Relaxed surfaces of AlNaTe2 (I222)

Miller indices refer to the conventional cell with roughly a = 7.3 Å, b = 12.6 Å, c = 6.9 Å. A slab's termination, or an adsorbate's site, needn't be the most stable one. Unless it was free, the lattice is the bulk crystal's, which may come from another functional.

A (110) slab (4 Al, 4 Na and 8 Te atoms), relaxed in r2SCAN with the first 4 atoms held:
16
Lattice="6.6437 0 0 3.3219 7.0603 0 0 0 25.5824" pbc="T T F"
Te 4.986 6.695 11.501
Na 6.644 4 11.594
Na 6.644 0.497 13.989
Te 8.308 4.863 14.081
Te 1.703 0.171 7.436
Na 3.104 2.94 7.54
Te 8.313 5.026 9.2
Al 3.368 7.009 9.455
Al 6.642 7.035 9.486
Te 5.027 1.968 9.786
Te 5.027 2.529 15.797
Al 3.32 4.522 16.096
Al 6.689 4.548 16.127
Te 4.991 6.531 16.382
Na 3.104 1.557 18.042
Te 8.347 4.326 18.146
